Relaxed structures from a DFT study of S substituting for Mo at the (112)[1-10] symmetric tilt grain boundary in C11b MoSi2

They can include metastable forms and reference structures, such as a clean host or a free molecule. Learned potentials proposed many of the starting structures, and made any amorphous part.

A periodic cell (55 Mo, 1 S and 112 Si atoms), relaxed in r2SCAN with the first 20 atoms held:
168
Lattice="9.056 0 0 4.528 9.0347 0 0 0 28.2001" pbc="T T T"
Mo 1.132 0.516 0
Mo 5.66 0.516 0
Mo 5.66 5.033 0
Mo 10.188 5.033 0
Si 3.396 4.014 1.13
Si 7.924 4.014 1.13
Si 7.924 8.532 1.13
Si 12.452 8.532 1.13
Si 5.66 2.734 1.343
Si 10.188 2.734 1.343
Si 5.66 7.251 1.343
Si 10.188 7.251 1.343
Si 5.66 2.734 26.857
Si 10.188 2.734 26.857
Si 5.66 7.251 26.857
Si 10.188 7.251 26.857
Si 3.396 4.014 27.07
Si 7.924 4.014 27.07
Si 7.924 8.532 27.07
Si 12.452 8.532 27.07
Mo 3.395 1.692 2.195
Mo 7.924 1.692 2.195
Mo 3.395 6.21 2.194
Mo 7.923 6.21 2.194
Si 1.131 0.557 2.739
Si 5.659 0.557 2.738
Si 5.659 5.074 2.738
Si 10.187 5.074 2.739
Si 3.395 3.955 3.549
Si 7.923 3.955 3.549
Si 7.923 8.472 3.549
Si 12.451 8.473 3.548
Mo 5.659 2.819 4.079
Mo 10.187 2.819 4.08
Mo 5.659 7.336 4.079
Mo 10.187 7.336 4.079
Si 3.395 1.699 4.731
Si 7.923 1.7 4.733
Si 3.395 6.217 4.732
Si 7.923 6.216 4.733
Si 5.659 0.55 5.399
Si 1.13 0.55 5.4
Si 5.659 5.067 5.396
Si 10.187 5.066 5.4
Mo 3.394 3.951 6.074
Mo 7.923 3.951 6.074
Mo 7.924 8.469 6.074
Mo 12.449 8.47 6.071
Si 5.658 2.83 6.686
Si 10.186 2.83 6.691
Si 5.659 7.349 6.687
Si 10.186 7.346 6.686
Si 3.393 1.681 7.375
Si 7.924 1.683 7.384
Si 3.394 6.202 7.372
Si 7.922 6.199 7.379
Mo 1.129 0.56 7.993
Mo 5.658 0.562 7.995
Mo 5.66 5.077 7.985
Mo 10.184 5.076 7.997
Si 3.397 3.967 8.684
Si 7.924 3.962 8.675
Si 7.92 8.483 8.671
Si 12.449 8.482 8.672
Si 5.66 2.809 9.315
Si 10.194 2.81 9.341
Si 5.657 7.329 9.329
Si 10.18 7.33 9.331
Mo 3.381 1.687 9.983
Mo 7.939 1.691 9.998
Mo 3.388 6.216 9.955
Mo 7.922 6.209 9.984
Si 5.651 0.548 10.528
Si 1.123 0.553 10.532
Si 5.673 5.068 10.525
Si 10.196 5.074 10.538
Si 3.427 4.005 11.349
Si 7.91 3.96 11.346
Si 7.902 8.447 11.327
Si 12.434 8.453 11.35
Mo 5.686 2.787 11.81
Mo 5.641 7.322 11.864
Mo 10.158 7.34 11.867
Mo 10.181 2.819 11.951
Si 3.479 1.708 12.619
Si 3.371 6.266 12.686
Si 7.834 6.277 12.745
Si 7.897 1.763 12.754
Si 1.085 0.445 12.962
Si 5.675 0.501 12.964
Si 5.532 4.963 12.986
Si 10.028 5.087 12.975
S 2.465 3.216 14.1
Mo 7.851 3.962 14.1
Mo 7.871 8.527 14.1
Mo 12.43 8.482 14.1
Si 1.085 0.445 15.238
Si 5.675 0.502 15.236
Si 5.531 4.963 15.214
Si 10.027 5.088 15.225
Si 7.897 1.763 15.446
Si 3.371 6.266 15.515
Si 7.833 6.277 15.455
Si 3.479 1.708 15.581
Mo 10.181 2.819 16.249
Mo 5.641 7.322 16.336
Mo 10.158 7.34 16.333
Mo 5.685 2.787 16.39
Si 3.427 4.005 16.851
Si 7.91 3.96 16.854
Si 7.901 8.447 16.874
Si 12.434 8.453 16.85
Si 5.651 0.548 17.672
Si 1.123 0.553 17.668
Si 5.673 5.068 17.675
Si 10.196 5.074 17.662
Mo 3.381 1.687 18.217
Mo 7.938 1.691 18.202
Mo 3.388 6.216 18.245
Mo 7.922 6.209 18.216
Si 5.66 2.809 18.885
Si 10.194 2.81 18.859
Si 5.657 7.329 18.871
Si 10.18 7.33 18.87
Si 3.396 3.967 19.516
Si 7.924 3.962 19.525
Si 7.92 8.483 19.529
Si 12.449 8.482 19.529
Mo 1.129 0.56 20.207
Mo 5.658 0.562 20.206
Mo 5.66 5.077 20.215
Mo 10.184 5.076 20.203
Si 3.392 1.681 20.825
Si 7.924 1.683 20.816
Si 3.393 6.202 20.828
Si 7.922 6.199 20.821
Si 5.657 2.83 21.515
Si 10.186 2.83 21.509
Si 5.658 7.348 21.514
Si 10.186 7.346 21.514
Mo 3.393 3.951 22.126
Mo 7.922 3.951 22.126
Mo 7.923 8.469 22.126
Mo 12.449 8.47 22.129
Si 5.659 0.55 22.801
Si 1.13 0.55 22.8
Si 5.658 5.067 22.804
Si 10.186 5.066 22.8
Si 3.394 1.699 23.469
Si 7.922 1.7 23.467
Si 3.394 6.217 23.468
Si 7.923 6.216 23.467
Mo 5.658 2.819 24.121
Mo 10.187 2.819 24.12
Mo 5.659 7.336 24.121
Mo 10.186 7.336 24.121
Si 3.395 3.955 24.651
Si 7.923 3.955 24.651
Si 7.923 8.472 24.651
Si 12.451 8.473 24.652
Si 1.131 0.557 25.461
Si 5.659 0.557 25.462
Si 5.659 5.074 25.462
Si 10.187 5.074 25.461
Mo 3.395 1.693 26.006
Mo 7.924 1.692 26.005
Mo 3.395 6.21 26.006
Mo 7.923 6.21 26.006

A periodic cell (55 Mo, 1 S and 112 Si atoms), relaxed in r2SCAN with the first 20 atoms held:
168
Lattice="9.056 0 0 4.528 9.0347 0 0 0 28.2001" pbc="T T T"
Mo 1.132 0.516 0
Mo 5.66 0.516 0
Mo 5.66 5.033 0
Mo 10.188 5.033 0
Si 3.396 4.014 1.13
Si 7.924 4.014 1.13
Si 7.924 8.532 1.13
Si 12.452 8.532 1.13
Si 5.66 2.734 1.343
Si 10.188 2.734 1.343
Si 5.66 7.251 1.343
Si 10.188 7.251 1.343
Si 5.66 2.734 26.857
Si 10.188 2.734 26.857
Si 5.66 7.251 26.857
Si 10.188 7.251 26.857
Si 3.396 4.014 27.07
Si 7.924 4.014 27.07
Si 7.924 8.532 27.07
Si 12.452 8.532 27.07
Mo 3.396 1.692 2.202
Mo 7.924 1.693 2.202
Mo 3.396 6.209 2.201
Mo 7.924 6.209 2.201
Si 1.132 0.558 2.748
Si 5.66 0.558 2.745
Si 5.66 5.077 2.746
Si 10.188 5.077 2.747
Si 3.395 3.957 3.556
Si 7.924 3.957 3.555
Si 7.923 8.472 3.556
Si 12.453 8.472 3.556
Mo 5.66 2.821 4.092
Mo 10.188 2.82 4.095
Mo 5.66 7.339 4.091
Mo 10.188 7.338 4.091
Si 3.395 1.701 4.741
Si 7.924 1.701 4.741
Si 3.395 6.22 4.742
Si 7.925 6.219 4.742
Si 1.132 0.553 5.422
Si 5.66 0.552 5.41
Si 5.66 5.071 5.41
Si 10.188 5.065 5.412
Mo 3.395 3.956 6.086
Mo 7.925 3.956 6.087
Mo 7.929 8.47 6.089
Mo 12.446 8.47 6.089
Si 5.66 2.839 6.701
Si 10.188 2.834 6.72
Si 10.188 7.348 6.702
Si 5.66 7.354 6.704
Si 3.392 1.685 7.385
Si 7.927 1.685 7.385
Si 3.399 6.202 7.395
Si 7.92 6.202 7.395
Mo 1.132 0.566 8.014
Mo 5.66 0.571 8.019
Mo 5.66 5.089 8.008
Mo 10.188 5.07 8.037
Si 3.4 3.963 8.685
Si 7.919 3.962 8.685
Si 7.918 8.481 8.681
Si 12.458 8.481 8.681
Si 5.659 2.829 9.346
Si 10.188 2.792 9.384
Si 10.188 7.332 9.356
Si 5.66 7.358 9.374
Mo 3.393 1.703 10.005
Mo 7.927 1.703 10.006
Mo 3.384 6.202 10.004
Mo 7.935 6.202 10.004
Si 5.66 0.551 10.54
Si 5.66 5.078 10.549
Si 1.132 0.638 10.62
Si 10.187 5.087 10.554
Si 7.906 8.459 11.325
Si 12.469 8.459 11.325
Si 3.372 3.936 11.361
Si 7.947 3.936 11.36
Mo 5.659 2.825 11.873
Mo 5.66 7.297 11.881
Mo 10.187 7.352 11.889
Si 3.495 1.745 12.666
Si 7.822 1.745 12.667
Si 3.405 6.307 12.753
Si 7.913 6.307 12.753
Si 1.133 0.52 12.93
Si 10.185 4.985 12.88
Si 5.658 0.496 12.963
Si 5.659 5.022 12.967
S 10.187 2.811 13.744
Mo 3.402 3.97 14.078
Mo 7.916 3.97 14.078
Mo 7.894 8.563 14.096
Mo 12.481 8.564 14.096
Si 1.131 0.441 15.215
Si 5.66 0.501 15.221
Si 5.659 5.018 15.213
Si 10.188 5.169 15.166
Si 3.41 6.311 15.425
Si 7.908 6.311 15.425
Si 3.465 1.743 15.501
Si 7.853 1.743 15.501
Mo 10.187 2.833 16.168
Mo 5.659 2.819 16.318
Mo 5.659 7.324 16.315
Mo 10.187 7.36 16.311
Si 3.405 3.97 16.846
Si 7.913 3.97 16.846
Si 7.919 8.467 16.854
Si 12.455 8.467 16.853
Si 1.131 0.571 17.646
Si 10.187 5.077 17.628
Si 5.659 0.562 17.658
Si 5.659 5.084 17.651
Mo 3.375 1.713 18.178
Mo 7.943 1.713 18.178
Mo 3.39 6.214 18.188
Mo 7.929 6.214 18.188
Si 5.659 7.335 18.849
Si 10.187 7.334 18.848
Si 5.659 2.82 18.853
Si 10.187 2.814 18.883
Si 3.399 3.973 19.512
Si 7.92 3.973 19.512
Si 7.922 8.486 19.514
Si 12.453 8.486 19.514
Mo 1.131 0.57 20.18
Mo 5.659 0.573 20.178
Mo 5.66 5.085 20.186
Mo 10.188 5.083 20.17
Si 3.396 1.686 20.812
Si 7.923 1.686 20.812
Si 3.395 6.204 20.804
Si 7.924 6.204 20.804
Si 5.66 2.836 21.5
Si 10.188 2.837 21.502
Si 5.66 7.351 21.502
Si 10.188 7.352 21.498
Mo 3.395 3.956 22.107
Mo 7.924 3.956 22.107
Mo 7.925 8.473 22.106
Mo 12.451 8.473 22.106
Si 1.132 0.551 22.789
Si 5.66 0.551 22.791
Si 5.66 5.069 22.791
Si 10.188 5.069 22.788
Si 3.396 1.702 23.458
Si 7.924 1.702 23.458
Si 3.395 6.22 23.458
Si 7.924 6.22 23.458
Mo 5.66 2.822 24.105
Mo 10.188 2.821 24.105
Mo 5.66 7.339 24.105
Mo 10.188 7.339 24.105
Si 3.396 3.956 24.644
Si 7.924 3.956 24.644
Si 7.924 8.473 24.644
Si 12.452 8.473 24.644
Si 1.132 0.559 25.456
Si 5.66 0.558 25.456
Si 5.66 5.076 25.456
Si 10.188 5.076 25.455
Mo 3.396 1.692 25.995
Mo 7.924 1.692 25.995
Mo 3.396 6.209 25.996
Mo 7.924 6.209 25.996

A slab (55 Mo, 1 S and 112 Si atoms), relaxed in r2SCAN with the first 20 atoms held:
168
Lattice="9.056 0 0 4.528 9.0347 0 0 0 40.27" pbc="T T F"
Si 5.659 2.78 17.809
Si 10.187 2.78 17.809
Si 5.659 7.297 17.809
Si 10.187 7.297 17.809
Si 3.395 4.061 18.023
Si 7.923 4.061 18.023
Si 7.923 8.578 18.023
Si 12.451 8.578 18.023
Mo 1.131 0.563 19.155
Mo 5.659 0.563 19.155
Mo 5.659 5.081 19.155
Mo 10.187 5.081 19.155
Si 3.395 4.065 20.284
Si 7.923 4.065 20.284
Si 7.923 8.582 20.284
Si 12.451 8.582 20.284
Si 5.659 2.782 20.499
Si 10.187 2.782 20.499
Si 5.659 7.3 20.499
Si 10.187 7.3 20.499
Si 3.394 2.139 6.498
Si 7.922 2.139 6.498
Si 3.394 6.656 6.498
Si 7.922 6.656 6.498
Mo 5.659 2.809 7.292
Mo 10.187 2.809 7.292
Mo 5.659 7.327 7.292
Mo 10.187 7.327 7.292
Si 3.395 3.994 7.931
Si 7.923 3.994 7.931
Si 7.923 8.511 7.931
Si 12.451 8.511 7.931
Si 1.131 0.598 8.425
Si 5.659 0.598 8.425
Si 5.659 5.115 8.425
Si 10.187 5.115 8.425
Mo 3.395 1.732 9.191
Mo 7.923 1.732 9.191
Mo 3.395 6.249 9.191
Mo 7.923 6.249 9.191
Si 5.659 2.846 9.805
Si 10.187 2.846 9.805
Si 5.659 7.364 9.805
Si 10.187 7.364 9.805
Si 3.395 3.994 10.47
Si 7.923 3.994 10.47
Si 7.923 8.511 10.47
Si 12.451 8.511 10.47
Mo 1.131 0.601 11.131
Mo 5.659 0.601 11.131
Mo 5.659 5.119 11.131
Mo 10.187 5.119 11.131
Si 3.395 1.725 11.763
Si 7.923 1.725 11.763
Si 3.395 6.243 11.763
Si 7.923 6.243 11.763
Si 5.659 2.868 12.448
Si 10.187 2.868 12.448
Si 5.659 7.385 12.448
Si 10.187 7.385 12.448
Mo 3.395 3.997 13.073
Mo 7.923 3.997 13.073
Mo 7.923 8.514 13.073
Mo 12.451 8.514 13.073
Si 1.131 0.598 13.729
Si 5.659 0.598 13.729
Si 5.659 5.115 13.729
Si 10.187 5.115 13.729
Si 3.395 1.743 14.412
Si 7.923 1.743 14.412
Si 3.395 6.261 14.412
Si 7.923 6.261 14.412
Mo 5.659 2.867 15.064
Mo 10.187 2.867 15.064
Mo 5.659 7.384 15.064
Mo 10.187 7.384 15.064
Si 3.395 4.001 15.598
Si 7.923 4.001 15.598
Si 7.923 8.519 15.598
Si 12.451 8.519 15.598
Si 1.131 0.605 16.402
Si 5.659 0.605 16.402
Si 5.659 5.122 16.402
Si 10.187 5.122 16.402
Mo 3.395 1.738 16.955
Mo 7.923 1.738 16.955
Mo 3.395 6.256 16.955
Mo 7.923 6.256 16.955
Mo 3.395 1.742 21.354
Mo 7.923 1.742 21.353
Mo 3.395 6.26 21.355
Mo 7.923 6.26 21.354
Si 1.131 0.607 21.905
Si 5.659 0.606 21.902
Si 5.659 5.124 21.903
Si 10.187 5.123 21.905
Si 3.394 4.004 22.711
Si 7.924 4.003 22.709
Si 7.923 8.522 22.709
Si 12.451 8.521 22.709
Mo 5.659 2.868 23.242
Mo 10.187 2.868 23.245
Mo 5.66 7.386 23.244
Mo 10.187 7.385 23.243
Si 3.394 1.748 23.899
Si 7.924 1.747 23.896
Si 3.395 6.264 23.899
Si 7.923 6.265 23.896
Si 1.132 0.601 24.576
Si 5.659 0.6 24.569
Si 5.658 5.118 24.572
Si 10.188 5.116 24.58
Mo 3.394 4 25.238
Mo 7.924 4 25.237
Mo 7.924 8.518 25.236
Mo 12.452 8.515 25.236
Si 5.657 2.879 25.855
Si 10.189 2.878 25.869
Si 5.658 7.398 25.862
Si 10.189 7.393 25.858
Si 7.924 1.73 26.538
Si 7.923 6.247 26.539
Si 3.393 1.736 26.56
Si 3.395 6.24 26.552
Mo 1.12 0.608 27.174
Mo 5.671 0.606 27.164
Mo 5.658 5.129 27.167
Mo 10.187 5.125 27.181
Si 7.926 4.007 27.836
Si 7.923 8.527 27.836
Si 12.453 8.521 27.839
Si 3.389 4.008 27.864
Si 5.646 2.854 28.478
Si 10.192 2.865 28.549
Si 5.667 7.377 28.499
Si 10.188 7.364 28.477
Mo 3.392 1.735 29.101
Mo 7.928 1.74 29.141
Mo 7.921 6.251 29.125
Mo 3.404 6.244 29.171
Si 1.151 0.629 29.788
Si 5.636 0.606 29.767
Si 5.66 5.12 29.767
Si 10.187 5.132 29.843
Si 3.361 3.943 30.546
Si 7.921 4.002 30.46
Si 7.947 8.523 30.476
Si 12.47 8.489 30.464
Mo 5.645 2.855 31.041
Mo 10.2 7.379 31.016
Mo 5.677 7.397 31.07
Mo 10.211 2.867 31.151
Si 7.776 1.719 31.69
Si 7.945 6.267 31.826
Si 3.394 6.292 31.877
Si 3.496 1.89 32.107
Si 5.682 0.495 32.319
Si 1.367 0.585 32.278
Si 5.597 5.14 32.283
Si 10.119 5.13 32.495
Mo 7.8 3.956 32.954
Mo 8.027 8.453 32.988
Mo 12.484 8.531 32.976
Si 9.034 1.929 33.648
Si 5.542 3.161 33.555
Si 10.36 7.288 33.61
Si 5.724 7.759 33.766
S 3.741 2.316 34.354

A slab (56 Mo and 112 Si atoms), relaxed in r2SCAN with the first 20 atoms held:
168
Lattice="9.056 0 0 4.528 9.0347 0 0 0 40.27" pbc="T T F"
Si 5.659 2.78 17.809
Si 10.187 2.78 17.809
Si 5.659 7.297 17.809
Si 10.187 7.297 17.809
Si 3.395 4.061 18.023
Si 7.923 4.061 18.023
Si 7.923 8.578 18.023
Si 12.451 8.578 18.023
Mo 1.131 0.563 19.155
Mo 5.659 0.563 19.155
Mo 5.659 5.081 19.155
Mo 10.187 5.081 19.155
Si 3.395 4.065 20.284
Si 7.923 4.065 20.284
Si 7.923 8.582 20.284
Si 12.451 8.582 20.284
Si 5.659 2.782 20.499
Si 10.187 2.782 20.499
Si 5.659 7.3 20.499
Si 10.187 7.3 20.499
Si 3.394 2.139 6.498
Si 7.922 2.139 6.498
Si 3.394 6.656 6.498
Si 7.922 6.657 6.498
Mo 5.659 2.81 7.292
Mo 10.186 2.81 7.292
Mo 5.659 7.327 7.292
Mo 10.187 7.327 7.292
Si 3.395 3.994 7.931
Si 7.923 3.994 7.931
Si 7.923 8.511 7.931
Si 12.451 8.511 7.931
Si 1.131 0.598 8.424
Si 5.659 0.598 8.424
Si 5.659 5.115 8.424
Si 10.187 5.115 8.424
Mo 3.395 1.732 9.191
Mo 7.923 1.732 9.191
Mo 3.395 6.25 9.191
Mo 7.923 6.25 9.191
Si 5.659 2.846 9.805
Si 10.187 2.846 9.805
Si 5.659 7.364 9.805
Si 10.187 7.364 9.805
Si 3.395 3.994 10.47
Si 7.923 3.994 10.47
Si 7.923 8.511 10.47
Si 12.451 8.511 10.47
Mo 1.131 0.601 11.131
Mo 5.659 0.601 11.131
Mo 5.659 5.119 11.131
Mo 10.187 5.119 11.131
Si 3.395 1.725 11.763
Si 7.923 1.725 11.763
Si 3.395 6.243 11.763
Si 7.923 6.243 11.763
Si 5.659 2.868 12.448
Si 10.187 2.868 12.448
Si 5.659 7.385 12.448
Si 10.187 7.385 12.448
Mo 3.395 3.997 13.073
Mo 7.923 3.997 13.073
Mo 7.923 8.514 13.073
Mo 12.451 8.514 13.073
Si 1.131 0.598 13.729
Si 5.659 0.598 13.729
Si 5.659 5.115 13.729
Si 10.187 5.115 13.729
Si 3.395 1.743 14.412
Si 7.923 1.743 14.412
Si 3.395 6.261 14.412
Si 7.923 6.261 14.412
Mo 5.659 2.867 15.064
Mo 10.187 2.867 15.064
Mo 5.659 7.384 15.064
Mo 10.187 7.384 15.064
Si 3.395 4.001 15.598
Si 7.923 4.001 15.598
Si 7.923 8.519 15.598
Si 12.451 8.519 15.598
Si 1.131 0.605 16.402
Si 5.659 0.605 16.402
Si 5.659 5.122 16.401
Si 10.187 5.122 16.402
Mo 3.395 1.738 16.955
Mo 7.923 1.738 16.955
Mo 3.395 6.256 16.955
Mo 7.923 6.256 16.955
Mo 3.395 1.742 21.354
Mo 7.922 1.742 21.354
Mo 3.395 6.259 21.354
Mo 7.922 6.259 21.354
Si 1.131 0.607 21.905
Si 5.658 0.607 21.905
Si 5.658 5.125 21.905
Si 10.187 5.125 21.905
Si 3.394 4.003 22.709
Si 7.922 4.004 22.709
Si 7.922 8.521 22.71
Si 12.45 8.521 22.709
Mo 5.658 2.868 23.244
Mo 10.186 2.869 23.244
Mo 5.658 7.386 23.244
Mo 10.186 7.386 23.244
Si 3.394 1.747 23.898
Si 7.922 1.748 23.896
Si 3.394 6.264 23.896
Si 7.922 6.265 23.897
Si 1.13 0.6 24.573
Si 5.658 0.6 24.575
Si 5.658 5.118 24.574
Si 10.185 5.118 24.576
Mo 3.393 3.999 25.237
Mo 7.922 4 25.235
Mo 7.922 8.518 25.238
Mo 12.45 8.517 25.236
Si 5.657 2.878 25.86
Si 10.185 2.878 25.864
Si 5.658 7.395 25.862
Si 10.185 7.394 25.86
Si 3.392 1.73 26.547
Si 7.923 1.729 26.539
Si 3.393 6.247 26.545
Si 7.92 6.248 26.549
Mo 1.13 0.609 27.173
Mo 5.657 0.609 27.175
Mo 5.659 5.126 27.173
Mo 10.182 5.127 27.173
Si 3.39 4.006 27.84
Si 7.922 4.006 27.838
Si 7.921 8.521 27.842
Si 12.448 8.521 27.841
Si 5.654 2.852 28.493
Si 10.187 2.865 28.517
Si 5.653 7.371 28.508
Si 10.185 7.365 28.495
Mo 3.395 1.732 29.14
Mo 7.918 1.732 29.125
Mo 3.398 6.246 29.123
Mo 7.911 6.255 29.143
Si 1.136 0.6 29.779
Si 5.657 0.61 29.814
Si 5.656 5.129 29.802
Si 10.183 5.148 29.828
Si 3.387 3.984 30.461
Si 7.914 3.995 30.465
Si 7.925 8.498 30.475
Si 12.445 8.497 30.474
Mo 10.173 2.875 31.043
Mo 5.66 2.855 31.064
Mo 5.646 7.382 31.09
Mo 10.196 7.389 31.065
Si 7.979 1.739 31.721
Si 3.374 1.751 31.839
Si 3.376 6.229 31.809
Si 7.937 6.254 31.865
Si 1.151 0.615 32.326
Si 5.662 5.058 32.369
Si 5.622 0.625 32.48
Si 10.153 5.082 32.45
Mo 3.387 3.991 32.945
Mo 7.877 3.92 32.982
Mo 7.931 8.448 32.986
Mo 12.45 8.499 33.015
Si 10.189 7.463 33.648
Si 5.497 2.957 33.671
Si 5.653 7.803 33.775
Si 7.536 1.665 34.1

A slab (55 Mo, 1 S and 112 Si atoms), relaxed in r2SCAN with the first 20 atoms held:
168
Lattice="9.056 0 0 4.528 9.0347 0 0 0 40.27" pbc="T T F"
Si 5.659 2.78 17.809
Si 10.187 2.78 17.809
Si 5.659 7.297 17.809
Si 10.187 7.297 17.809
Si 3.395 4.061 18.023
Si 7.923 4.061 18.023
Si 7.923 8.578 18.023
Si 12.451 8.578 18.023
Mo 1.131 0.563 19.155
Mo 5.659 0.563 19.155
Mo 5.659 5.081 19.155
Mo 10.187 5.081 19.155
Si 3.395 4.065 20.284
Si 7.923 4.065 20.284
Si 7.923 8.582 20.284
Si 12.451 8.582 20.284
Si 5.659 2.782 20.499
Si 10.187 2.782 20.499
Si 5.659 7.3 20.499
Si 10.187 7.3 20.499
Si 3.394 2.137 6.499
Si 7.922 2.137 6.499
Si 3.394 6.657 6.498
Si 7.922 6.657 6.498
Mo 5.659 2.809 7.292
Mo 10.186 2.809 7.292
Mo 5.659 7.327 7.292
Mo 10.187 7.327 7.292
Si 3.395 3.993 7.931
Si 7.923 3.993 7.931
Si 7.923 8.511 7.931
Si 12.451 8.511 7.931
Si 1.131 0.597 8.425
Si 5.659 0.597 8.425
Si 5.659 5.114 8.425
Si 10.187 5.114 8.425
Mo 3.395 1.732 9.191
Mo 7.923 1.732 9.191
Mo 3.395 6.249 9.191
Mo 7.923 6.249 9.191
Si 5.659 2.846 9.805
Si 10.187 2.846 9.805
Si 5.659 7.363 9.805
Si 10.187 7.363 9.805
Si 3.395 3.993 10.471
Si 7.923 3.993 10.471
Si 7.923 8.511 10.471
Si 12.451 8.511 10.471
Mo 1.131 0.601 11.131
Mo 5.659 0.601 11.131
Mo 5.659 5.118 11.131
Mo 10.187 5.118 11.131
Si 3.395 1.725 11.763
Si 7.923 1.725 11.763
Si 3.395 6.242 11.763
Si 7.923 6.242 11.763
Si 5.659 2.868 12.448
Si 10.187 2.868 12.448
Si 5.659 7.385 12.448
Si 10.187 7.385 12.448
Mo 3.395 3.997 13.073
Mo 7.923 3.997 13.073
Mo 7.923 8.514 13.073
Mo 12.451 8.514 13.073
Si 1.131 0.598 13.729
Si 5.659 0.598 13.729
Si 5.659 5.115 13.729
Si 10.187 5.115 13.729
Si 3.395 1.743 14.412
Si 7.923 1.743 14.412
Si 3.395 6.26 14.412
Si 7.923 6.26 14.412
Mo 5.659 2.866 15.064
Mo 10.187 2.866 15.064
Mo 5.659 7.384 15.064
Mo 10.187 7.384 15.064
Si 3.395 4.001 15.598
Si 7.923 4.001 15.598
Si 7.923 8.519 15.598
Si 12.451 8.519 15.598
Si 1.131 0.605 16.402
Si 5.659 0.605 16.402
Si 5.659 5.122 16.402
Si 10.187 5.122 16.402
Mo 3.395 1.738 16.955
Mo 7.923 1.738 16.955
Mo 3.395 6.256 16.955
Mo 7.923 6.256 16.955
Mo 3.395 1.741 21.353
Mo 7.923 1.741 21.353
Mo 3.395 6.259 21.355
Mo 7.923 6.259 21.354
Si 1.131 0.606 21.903
Si 5.659 0.606 21.903
Si 5.659 5.123 21.903
Si 10.187 5.123 21.903
Si 3.395 4.003 22.71
Si 7.923 4.003 22.71
Si 7.923 8.52 22.709
Si 12.451 8.52 22.71
Mo 5.659 2.867 23.242
Mo 10.186 2.867 23.242
Mo 5.659 7.385 23.243
Mo 10.186 7.385 23.243
Si 3.395 1.747 23.896
Si 7.923 1.747 23.898
Si 3.395 6.265 23.899
Si 7.923 6.264 23.898
Si 1.131 0.598 24.573
Si 5.658 0.598 24.573
Si 5.658 5.118 24.574
Si 10.187 5.118 24.574
Mo 3.395 3.999 25.234
Mo 7.923 4 25.238
Mo 7.922 8.515 25.236
Mo 12.45 8.515 25.237
Si 5.658 2.878 25.857
Si 10.187 2.877 25.856
Si 5.657 7.395 25.864
Si 10.188 7.395 25.864
Si 3.394 1.729 26.547
Si 7.922 1.732 26.547
Si 3.394 6.243 26.551
Si 7.922 6.247 26.551
Mo 1.12 0.601 27.169
Mo 5.669 0.601 27.169
Mo 5.657 5.13 27.172
Mo 10.188 5.13 27.171
Si 3.394 4.007 27.847
Si 7.922 4.01 27.845
Si 7.922 8.52 27.84
Si 12.451 8.523 27.845
Si 5.652 2.855 28.479
Si 10.193 2.854 28.479
Si 5.663 7.371 28.511
Si 10.182 7.371 28.511
Mo 3.394 1.728 29.09
Mo 7.922 1.743 29.147
Mo 7.922 6.255 29.148
Mo 3.395 6.252 29.178
Si 1.145 0.605 29.78
Si 5.644 0.605 29.779
Si 5.666 5.127 29.795
Si 10.179 5.126 29.795
Si 3.394 3.957 30.48
Si 7.923 4 30.49
Si 7.923 8.52 30.491
Si 12.451 8.499 30.475
Mo 5.638 2.858 31.041
Mo 10.206 2.858 31.039
Mo 5.662 7.37 31.094
Mo 10.184 7.37 31.094
Si 7.922 1.748 31.819
Si 3.395 1.831 31.875
Si 3.394 6.273 31.877
Si 7.922 6.273 31.928
Si 1.115 0.638 32.312
Si 5.675 0.637 32.31
Si 5.641 5.08 32.344
Si 10.201 5.077 32.343
Mo 7.923 3.917 32.999
Mo 12.45 8.512 32.967
Mo 7.923 8.581 32.985
Si 10.252 3.05 33.584
Si 5.591 3.057 33.587
Si 5.661 7.826 33.76
Si 10.183 7.828 33.76
S 3.392 2.186 34.231
